Relaxed structures from a DFT study of these cases:
- a regular Si-Si bond with added 2 H near the interface of nitrided SiO2 on Si(001)
- a regular Si-Si bond near the interface of nitrided SiO2 on Si(001)

They can include metastable forms and reference structures, such as a clean host or a free molecule. Learned potentials proposed many of the starting structures, and made any amorphous part.

A periodic cell (H7N9O79Si169), relaxed in HSE06:
264
Lattice="12.1738 0 0 0 12.1738 0 0.1774 0.0424 29.7856" pbc="T T T"
O 0.738 5.752 0.161
O 4.875 9.835 0.19
O 7.215 2.589 0.336
Si 10.702 11.732 0.348
Si 1.612 0.295 0.381
Si 8.762 3.047 0.576
Si 4.023 5.379 0.577
Si 10.769 7.88 0.621
Si 6.367 10.365 0.629
Si 5.78 1.914 0.682
O 1.287 3.399 0.665
Si 3.426 9.274 0.734
Si 8.496 6.99 0.753
Si 0.072 6.335 1.579
Si 9.793 1.261 1.752
Si 1.41 2.204 1.772
Si 10.942 9.882 1.822
Si 4.856 3.663 1.92
Si 8.613 4.96 1.907
Si 3.754 7.288 1.894
Si 7.349 8.641 1.917
Si 6.101 0.036 2.017
Si 2.42 10.934 1.97
Si 11.64 1.843 3.118
Si 10.56 5.441 3.106
Si 1.836 6.758 3.139
Si 8.026 0.616 3.227
Si 6.737 4.324 3.212
Si 3.081 2.971 3.266
Si 5.557 7.918 3.255
Si 9.164 9.289 3.254
Si 0.596 10.304 3.253
Si 4.235 11.642 3.308
Si 9.854 7.331 4.449
Si 0.034 0.026 4.538
Si 7.379 2.474 4.541
Si 11.056 3.65 4.535
Si 2.43 4.886 4.496
Si 6.147 6.106 4.611
Si 1.248 8.509 4.596
Si 4.895 9.762 4.575
Si 3.7 1.246 4.698
Si 8.575 11.03 4.668
Si 9.206 3.082 5.895
Si 0.663 4.279 5.92
Si 4.269 5.492 5.889
Si 8.027 6.725 5.873
Si 11.595 7.923 5.922
Si 3.084 9.136 5.932
Si 6.718 10.384 5.944
Si 1.834 0.624 5.957
Si 5.574 1.86 5.952
Si 10.426 11.615 5.964
Si 6.137 0.027 7.312
Si 9.803 1.271 7.288
Si 1.26 2.47 7.298
Si 4.915 3.689 7.274
Si 8.598 4.909 7.263
Si 12.213 6.105 7.273
Si 3.691 7.307 7.28
Si 7.373 8.538 7.252
Si 11.015 9.758 7.288
Si 2.471 10.963 7.284
Si 7.983 0.632 8.636
Si 3.096 3.068 8.644
Si 6.748 4.313 8.616
Si 10.405 5.516 8.644
Si 1.861 6.711 8.638
Si 5.54 7.924 8.615
Si 9.177 9.156 8.634
Si 0.667 10.35 8.649
Si 4.294 11.585 8.641
Si 11.614 1.873 8.657
Si 0.058 0.019 9.978
Si 3.679 1.232 9.994
Si 7.364 2.471 9.958
Si 11.024 3.707 10.004
Si 2.492 4.902 10.006
Si 6.142 6.123 10.004
Si 9.781 7.337 10.006
Si 1.264 8.528 10.011
Si 4.912 9.748 9.984
Si 8.576 10.976 9.996
Si 5.53 1.853 11.293
Si 9.184 3.102 11.319
Si 6.736 10.367 11.338
Si 10.421 11.575 11.33
Si 1.861 0.613 11.368
Si 0.68 4.28 11.373
Si 4.303 5.557 11.371
Si 7.962 6.716 11.376
Si 11.604 7.948 11.367
Si 3.091 9.13 11.366
Si 9.836 1.267 12.614
Si 4.946 3.69 12.627
Si 6.106 0.035 12.661
Si 1.282 2.441 12.734
Si 8.575 4.88 12.736
Si 12.234 6.119 12.701
Si 7.33 8.547 12.716
Si 11 9.775 12.738
Si 2.442 10.937 12.72
Si 3.705 7.366 12.806
Si 7.995 0.688 13.897
Si 3.182 3.051 14.003
Si 4.275 11.56 14.029
Si 11.612 1.795 14.068
Si 6.706 4.275 14.055
Si 10.447 5.455 14.058
Si 1.83 6.729 14.123
Si 9.156 9.154 14.054
Si 0.641 10.322 14.148
Si 5.556 7.992 14.172
Si 7.345 2.417 15.342
Si 2.528 4.839 15.347
Si 8.509 11.072 15.269
Si 3.755 1.225 15.37
Si 11.062 3.626 15.442
Si 9.787 7.286 15.354
Si 6.149 6.075 15.463
Si 4.955 9.884 15.54
Si 12.223 12.162 15.489
Si 1.187 8.508 15.581
H 8.586 4.954 16.374
Si 5.75 1.27 16.622
Si 9.01 3.519 16.561
Si 10.19 11.899 16.647
Si 1.86 0.9 16.72
Si 0.885 3.867 16.686
Si 4.17 5.827 16.703
Si 7.926 6.962 16.706
Si 6.622 11.209 16.681
H 9.808 1.168 16.82
Si 3.188 8.891 16.798
Si 11.383 8.055 16.867
H 10.818 9.432 16.9
O 3.703 7.359 17.014
O 7.256 8.49 17.005
O 1.358 2.385 17.233
H 5.567 1.819 17.991
O 0.73 4.866 17.957
O 2.308 12.141 17.994
O 8.985 3.398 18.196
O 4.235 5.165 18.197
N 9.981 11.212 18.241
N 7.2 10.804 18.337
N 3.024 9.488 18.441
O 0.431 10.42 18.409
Si 7.052 9.095 18.508
Si 1.964 10.787 18.821
Si 8.407 6.661 19.003
O 5.577 8.747 19.029
Si 8.506 11.659 19.062
O 8.283 1.107 19.188
Si 11.187 7.439 19.238
Si 11.213 10.516 19.233
O 8.121 8.249 19.409
Si 8.389 2.696 19.519
Si 0.846 5.206 19.529
O 7.172 5.77 19.526
Si 4.081 8.735 19.605
Si 3.82 5.584 19.714
N 9.951 6.184 19.661
O 0.429 6.77 19.706
O 6.9 3.224 19.943
O 3.73 7.186 19.929
O 2.351 4.975 20.061
N 10.969 8.974 20.074
O 11.888 4.327 20.281
O 1.991 11.044 20.413
O 11.341 11.667 20.387
Si 6.551 4.695 20.548
O 8.752 11.187 20.597
Si 10.371 4.777 20.695
O 4.954 4.909 20.655
N 9.403 3.279 20.811
O 4.04 9.601 20.98
Si 10.087 11.664 21.414
Si 2.922 10.569 21.645
Si 10.727 8.992 21.806
O 7.327 4.986 21.943
O 9.858 0.887 22.093
O 10.501 5.319 22.237
Si 9.326 2.381 22.321
O 9.426 8.166 22.276
O 3.487 11.925 22.311
O 10.456 10.478 22.417
O 12.032 8.473 22.611
O 2.152 9.711 22.762
O 7.865 2.211 23.042
O 5.844 0.506 23.087
O 10.392 2.996 23.35
Si 7.036 5.639 23.39
Si 10.99 4.478 23.537
O 5.44 5.525 23.47
O 7.422 7.203 23.549
Si 4.311 0.306 23.569
O 0.422 4.438 23.629
Si 0.94 9.117 23.628
Si 8.727 8.153 23.746
Si 6.987 1.218 23.992
O 2.894 5.253 24.019
O 3.848 1.754 24.166
O 8.373 9.635 24.326
O 7.779 4.772 24.54
O 7.905 0.057 24.587
Si 4.372 5.429 24.644
O 1.413 7.929 24.611
O 0.366 10.291 24.566
Si 1.573 4.649 24.73
H 9.636 7.519 24.692
O 4.17 11.386 24.753
O 10.355 5.032 24.91
O 10.274 11.427 25.094
O 6.18 1.953 25.231
Si 8.72 10.981 25.172
Si 4.624 2.452 25.437
O 4.659 4.073 25.481
O 4.536 6.779 25.515
O 1.888 3.307 25.562
Si 8.962 4.636 25.644
Si 11.651 10.911 25.748
O 1.101 5.663 25.87
O 5.355 9.385 25.918
Si 0.886 7.232 25.972
Si 4.357 10.651 26.162
O 9.047 3.146 26.27
O 11.49 7.425 26.25
Si 5.259 7.858 26.483
O 0.327 12.05 26.506
O 2.978 10.003 26.728
O 8.36 10.767 26.73
O 6.731 7.363 26.843
N 3.776 2.052 26.907
O 8.695 5.65 26.85
O 11.258 9.863 26.905
Si 2.291 2.935 27.087
O 1.681 7.793 27.246
O 9.21 8.186 27.271
Si 10.806 8.394 27.339
O 4.838 11.752 27.265
O 10.798 1.51 27.496
Si 8.144 7.001 27.508
Si 9.391 2.275 27.6
O 1.156 2.013 27.727
Si 2.86 8.74 27.744
Si 12.236 0.849 27.773
H 7.27 1.348 27.794
O 4.277 7.943 27.77
N 8.234 1.054 27.866
Si 4.206 0.856 28.061
O 2.333 4.234 28.077
Si 8.445 11.556 28.14
O 11.33 8.094 28.822
O 9.527 3.315 28.852
O 9.867 11.344 28.911
O 2.946 0.435 28.991
O 5.342 1.487 29.024
O 7.957 6.774 29.081
O 7.308 10.863 29.057
H 5.103 5.627 29.201
O 2.57 9.188 29.253
N 0.211 0.12 29.358
Si 2.083 4.689 29.63
